Relaxed point defects in SbGe15Ni16 (Pm)

Each is one defect in a periodic cell, named by the atoms that it adds and removes. Nearby atoms may have rearranged, and its site needn't be the most stable one. Unless it was free, the lattice is the bulk crystal's, which may come from another functional.

Ge in place of one Sb atom (Ge31Ni32Sb), relaxed in r2SCAN:
64
Lattice="5.3173 -6.8866 5.8069 -5.3173 -6.8866 5.8069 -5.3173 -6.8866 -5.8069" pbc="T T T"
Ge -4.306 -9.486 -2.408
Sb -4.284 -6.026 -2.381
Ni -8.005 -11.197 -1.81
Ni -2.685 -11.19 -1.788
Ni -2.632 -7.826 -1.76
Ni -2.632 -4.226 -1.76
Ni -5.342 -11.19 -1.12
Ni -5.383 -7.826 -1.07
Ge -6.942 -12.912 -0.537
Ge -1.668 -12.912 -0.507
Ge -6.991 -9.493 -0.491
Ge -1.628 -9.502 -0.472
Ge -1.632 -6.026 -0.497
Ge -1.628 -2.55 -0.472
Ge -3.676 -11.184 0.5
Ge -3.673 -7.755 0.51
Ni -5.284 -12.912 1.114
Ni 0.003 -12.912 1.086
Ni -5.297 -9.468 1.111
Ni 0.042 -9.483 1.125
Ni 0.032 -6.026 1.12
Ni 0.042 -2.569 1.125
Ni -7.874 -12.912 1.7
Ni -2.645 -12.912 1.786
Ni -2.639 -9.455 1.795
Ni -2.633 -6.026 1.777
Ge -1.06 -14.658 2.388
Ge -6.309 -14.644 2.403
Ge -6.309 -11.181 2.403
Ge -1.06 -11.167 2.388
Ge -1.005 -7.747 2.397
Ge -1.005 -4.305 2.397
Ge -4.312 -16.362 3.403
Ge -4.309 -12.912 3.405
Ge -4.312 -9.463 3.403
Ge 1.011 -9.452 3.399
Ge -4.308 -6.026 3.389
Ge 1.013 -6.026 3.403
Ni -2.696 -14.633 4.03
Ni -2.696 -11.191 4.03
Ni -2.687 -7.741 3.997
Ni 2.633 -7.748 4.019
Ni -5.346 -18.092 4.688
Ni -5.338 -14.637 4.694
Ni -5.338 -11.188 4.694
Ni -0.065 -11.112 4.737
Ni -5.346 -7.733 4.688
Ni -0.025 -7.748 4.687
Ge -1.66 -12.912 5.324
Ge -1.674 -9.445 5.316
Ge -3.662 -18.079 6.278
Ge -3.673 -14.635 6.314
Ge -3.673 -11.189 6.314
Ge 1.645 -11.183 6.317
Ge 1.642 -7.754 6.307
Ge -3.662 -7.745 6.278
Ni 0.022 -12.912 6.923
Ni 0.021 -9.47 6.918
Ni -2.631 -16.361 7.596
Ni -2.633 -12.912 7.602
Ni -2.631 -9.464 7.596
Ni 2.678 -9.483 7.602
Ge -1.015 -14.634 8.21
Ge -1.015 -11.19 8.21

One Sb vacancy (Ge30Ni32Sb), relaxed in r2SCAN:
63
Lattice="5.3173 -6.8866 5.8069 -5.3173 -6.8866 5.8069 -5.3173 -6.8866 -5.8069" pbc="T T T"
Ge -4.392 -9.447 -2.447
Sb -4.429 -6.118 -2.447
Ni -7.99 -11.178 -1.811
Ni -2.71 -11.16 -1.791
Ni -2.666 -7.821 -1.751
Ni -2.681 -4.284 -1.765
Ni -5.337 -11.213 -1.115
Ni -5.336 -7.853 -0.986
Ge -6.954 -12.924 -0.533
Ge -1.663 -12.899 -0.486
Ge -6.961 -9.476 -0.519
Ge -1.648 -9.493 -0.463
Ge -1.659 -6.036 -0.484
Ge -1.625 -2.574 -0.447
Ge -3.683 -11.191 0.505
Ge -3.66 -7.75 0.561
Ni 0.07 -12.817 1.011
Ni -5.303 -12.928 1.112
Ni -5.302 -9.489 1.139
Ni 0.042 -9.481 1.123
Ni 0.03 -6.02 1.119
Ni 0.092 -2.618 1.095
Ni -7.908 -12.909 1.712
Ni -2.635 -12.882 1.764
Ni -2.638 -9.47 1.816
Ni -2.627 -6.004 1.802
Ge -6.341 -14.641 2.41
Ge -6.33 -11.207 2.415
Ge -1.055 -11.195 2.368
Ge -1 -7.745 2.414
Ge -0.998 -4.258 2.387
Ge -4.282 -16.316 3.379
Ge -4.275 -12.962 3.388
Ge -4.318 -9.486 3.423
Ge 1.024 -9.45 3.399
Ge -4.313 -6.008 3.408
Ge 1.024 -6.031 3.398
Ni -2.651 -14.642 4.025
Ni -2.68 -11.217 4.026
Ni -2.701 -7.742 4
Ni 2.642 -7.748 4.025
Ni -5.346 -18.04 4.664
Ni -5.364 -14.639 4.705
Ni -5.346 -11.242 4.671
Ni -0.048 -11.101 4.73
Ni -5.367 -7.736 4.695
Ni 0.013 -7.746 4.715
Ge -1.611 -12.944 5.288
Ge -1.678 -9.442 5.309
Ge -3.643 -18.043 6.256
Ge -3.665 -14.63 6.285
Ge -3.669 -11.208 6.291
Ge 1.639 -11.171 6.322
Ge -3.713 -7.742 6.295
Ge 1.697 -7.75 6.372
Ni 0.02 -12.895 6.948
Ni 0.007 -9.448 6.911
Ni -2.624 -16.351 7.589
Ni -2.626 -12.913 7.588
Ni -2.655 -9.461 7.59
Ni 2.7 -9.493 7.587
Ge -1.013 -14.633 8.215
Ge -1.025 -11.163 8.214
